Relaxed structures: R-3m Ge4As2Te7(0001) on Pnma SrGd2O4(001)

5 cells of Ge4As2Te7(0001) on 2 of SrGd2O4(001), with [10-10] along [010]; the film is strained by −2.9% and −3.8% in the plane and +3.8% along its normal. The learned potential PET-MAD placed the film on the substrate, for up to three pairs of terminations. DFT then relaxed up to 6 Å on each side of the interface, with the rest of the substrate held and the rest of the film rigid, and the same atoms of each slab alone.

The interface (10 As, 32 Gd, 20 Ge, 64 O, 16 Sr and 35 Te atoms), relaxed in r2SCAN+rVV10:
177
Lattice="-6.9009 0 0 -3.4505 -10.0542 0 0 0 60.48" pbc="T T F"
O -6.037 -4.756 7.132
O -2.586 -4.756 7.132
O -7.763 -7.879 7.76
O -4.312 -7.879 7.76
Sr -6.038 -2.558 7.891
Sr -2.587 -2.558 7.891
Gd -7.763 -5.678 8.057
Gd -4.312 -5.678 8.057
Gd -9.488 -9.071 8.257
Gd -6.038 -9.071 8.257
O -4.313 -0.697 8.352
O -0.863 -0.697 8.352
O -7.763 -3.575 9.374
O -4.313 -3.575 9.374
O -6.039 -6.241 9.741
O -2.589 -6.241 9.741
O -9.489 -9.345 10.392
O -6.038 -9.345 10.392
Gd -6.038 -4.276 10.822
Gd -2.588 -4.276 10.822
Gd -4.313 -0.832 10.778
Gd -0.862 -0.832 10.778
Sr -7.764 -7.463 11.158
Sr -4.314 -7.463 11.158
O -6.038 -2.099 11.585
O -2.588 -2.099 11.585
O -7.763 -4.92 12.023
O -4.313 -4.92 12.023
O -7.763 -9.947 12.82
O -4.313 -9.947 12.82
O -6.038 -7.181 13.266
O -2.588 -7.181 13.266
Sr -4.313 -2.513 13.626
Sr -0.863 -2.513 13.626
Gd -9.489 -9.307 14.069
Gd -6.038 -9.307 14.069
Gd -7.763 -5.859 14.09
Gd -4.313 -5.859 14.09
O -6.038 -4.299 14.466
O -2.588 -4.299 14.466
O -6.038 -1.311 15.2
O -2.588 -1.311 15.2
O -7.763 -8.743 15.633
O -4.313 -8.743 15.633
O -7.763 -5.755 16.368
O -4.313 -5.755 16.368
Gd -6.038 -4.195 16.743
Gd -2.588 -4.195 16.743
Gd -4.313 -0.748 16.765
Gd -0.863 -0.748 16.765
Sr -6.038 -7.541 17.207
Sr -2.588 -7.541 17.207
O -7.763 -2.873 17.568
O -4.313 -2.873 17.568
O -6.038 -0.107 18.013
O -2.588 -0.107 18.013
O -6.038 -5.135 18.81
O -2.588 -5.135 18.81
O -7.763 -7.9 19.256
O -4.313 -7.9 19.256
Sr -6.038 -2.514 19.617
Sr -2.588 -2.514 19.617
Gd -9.489 -9.222 20.081
Gd -6.038 -9.222 20.081
Gd -7.763 -5.775 20.059
Gd -4.313 -5.775 20.059
O -4.313 -0.728 20.456
O -0.863 -0.728 20.456
O -7.763 -3.716 21.191
O -4.313 -3.716 21.191
O -6.038 -6.338 21.623
O -2.588 -6.338 21.623
O -9.489 -9.326 22.358
O -6.038 -9.326 22.358
Gd -4.313 -0.832 22.733
Gd -0.863 -0.832 22.733
Gd -6.038 -4.28 22.755
Gd -2.588 -4.28 22.755
Sr -7.763 -7.54 23.197
Sr -4.313 -7.54 23.197
O -6.038 -2.154 23.558
O -2.588 -2.154 23.558
O -7.763 -4.92 24.003
O -4.313 -4.92 24.003
O -7.767 -9.879 24.731
O -4.316 -9.888 24.74
O -6.044 -7.125 25.216
O -2.585 -7.126 25.219
Sr -4.315 -2.487 25.632
Sr -0.864 -2.492 25.643
Gd -9.488 -9.29 25.975
Gd -6.045 -9.288 25.976
Gd -7.765 -5.879 26.074
Gd -4.314 -5.884 26.07
O -6.038 -4.305 26.477
O -2.589 -4.304 26.476
O -6.027 -1.223 27.07
O -2.609 -1.221 27.072
O -7.766 -8.623 27.508
O -4.322 -8.632 27.492
O -4.311 -5.795 28.436
O -7.765 -5.783 28.483
Gd -6.034 -4.138 28.656
Gd -2.59 -4.135 28.655
Gd -4.321 -0.702 28.731
Gd -0.87 -0.694 28.677
Sr -9.496 -7.615 29.031
Sr -6.047 -7.604 29.045
O -7.76 -2.865 29.014
O -4.313 -2.884 29.127
O -9.513 -9.87 29.766
O -6.037 -9.86 29.791
Te -4.439 -9.513 32.105
Te -4.46 -5.533 32.112
Te -7.894 -7.545 32.202
Te -7.952 -3.529 32.17
Te -4.507 -1.477 32.184
As -9.157 -9.607 33.716
As -2.077 -5.524 33.75
As -5.6 -3.523 33.725
As -2.255 -1.509 33.736
As -5.545 -7.631 33.768
Te -6.768 -5.511 35.643
Te -3.311 -3.506 35.612
Te -6.745 -1.508 35.637
Te -6.723 -9.537 35.663
Te -3.309 -7.529 35.676
Ge -4.441 -9.566 37.36
Ge -7.892 -7.555 37.36
Ge -4.441 -5.544 37.36
Ge -7.892 -3.533 37.36
Ge -4.441 -1.522 37.36
Te -9.039 -9.543 39.231
Te -5.588 -7.532 39.231
Te -2.138 -5.521 39.231
Te -5.588 -3.511 39.231
Te -2.138 -1.5 39.231
Ge -6.74 -9.565 40.992
Ge -3.29 -7.554 40.992
Ge -6.74 -5.543 40.992
Ge -3.29 -3.532 40.992
Ge -6.74 -1.522 40.992
Te -4.435 -9.54 42.834
Te -7.886 -7.529 42.834
Te -4.435 -5.518 42.834
Te -7.886 -3.507 42.834
Te -4.435 -1.497 42.834
Ge -9.042 -9.568 44.636
Ge -5.592 -7.557 44.636
Ge -2.141 -5.547 44.636
Ge -5.592 -3.536 44.636
Ge -2.142 -1.525 44.636
Te -6.734 -9.541 46.426
Te -3.284 -7.53 46.426
Te -6.734 -5.519 46.426
Te -3.284 -3.508 46.426
Te -6.734 -1.498 46.426
Ge -4.443 -9.573 48.261
Ge -7.893 -7.562 48.261
Ge -4.443 -5.551 48.261
Ge -7.893 -3.541 48.261
Ge -4.443 -1.53 48.261
Te -9.023 -9.543 49.992
Te -5.573 -7.532 49.992
Te -2.122 -5.521 49.992
Te -5.573 -3.51 49.992
Te -2.122 -1.5 49.992
As -6.724 -9.576 51.871
As -3.274 -7.565 51.871
As -6.724 -5.554 51.871
As -3.274 -3.543 51.871
As -6.724 -1.533 51.871
Te -4.41 -9.543 53.48
Te -7.861 -7.532 53.48
Te -4.41 -5.521 53.48
Te -7.861 -3.51 53.48
Te -4.41 -1.5 53.48

The strained slab of R-3m Ge4As2Te7(0001) alone (10 As, 20 Ge and 35 Te atoms), relaxed in r2SCAN+rVV10:
65
Lattice="-6.9009 0 0 -3.4505 -10.0542 0 0 0 34.56" pbc="T T F"
Te -4.487 -9.574 6.637
Te -7.938 -7.563 6.637
Te -4.487 -5.553 6.637
Te -7.938 -3.542 6.637
Te -4.487 -1.531 6.637
As -9.088 -9.613 8.2
As -5.638 -7.602 8.2
As -2.187 -5.591 8.2
As -5.638 -3.58 8.2
As -2.187 -1.57 8.2
Te -6.777 -9.575 10.11
Te -3.326 -7.564 10.11
Te -6.777 -5.553 10.11
Te -3.326 -3.542 10.11
Te -6.777 -1.531 10.11
Ge -4.466 -9.599 11.824
Ge -7.917 -7.588 11.824
Ge -4.466 -5.577 11.824
Ge -7.917 -3.567 11.824
Ge -4.466 -1.556 11.824
Te -9.064 -9.576 13.695
Te -5.613 -7.566 13.695
Te -2.163 -5.555 13.695
Te -5.613 -3.544 13.695
Te -2.163 -1.533 13.695
Ge -6.765 -9.598 15.456
Ge -3.314 -7.588 15.456
Ge -6.765 -5.577 15.456
Ge -3.314 -3.566 15.456
Ge -6.765 -1.555 15.456
Te -4.46 -9.573 17.299
Te -7.911 -7.562 17.299
Te -4.46 -5.552 17.299
Te -7.911 -3.541 17.299
Te -4.46 -1.53 17.299
Ge -9.067 -9.602 19.1
Ge -5.617 -7.591 19.1
Ge -2.166 -5.58 19.1
Ge -5.617 -3.569 19.1
Ge -2.166 -1.558 19.1
Te -6.759 -9.574 20.89
Te -3.309 -7.563 20.89
Te -6.759 -5.553 20.89
Te -3.309 -3.542 20.89
Te -6.759 -1.531 20.89
Ge -4.468 -9.607 22.726
Ge -7.918 -7.596 22.726
Ge -4.468 -5.585 22.726
Ge -7.918 -3.574 22.726
Ge -4.468 -1.563 22.726
Te -9.048 -9.576 24.456
Te -5.598 -7.566 24.456
Te -2.147 -5.555 24.456
Te -5.598 -3.544 24.456
Te -2.147 -1.533 24.456
As -6.749 -9.609 26.335
As -3.299 -7.598 26.335
As -6.749 -5.588 26.335
As -3.299 -3.577 26.335
As -6.749 -1.566 26.335
Te -4.435 -9.576 27.945
Te -7.886 -7.566 27.945
Te -4.435 -5.555 27.945
Te -7.886 -3.544 27.945
Te -4.435 -1.533 27.945
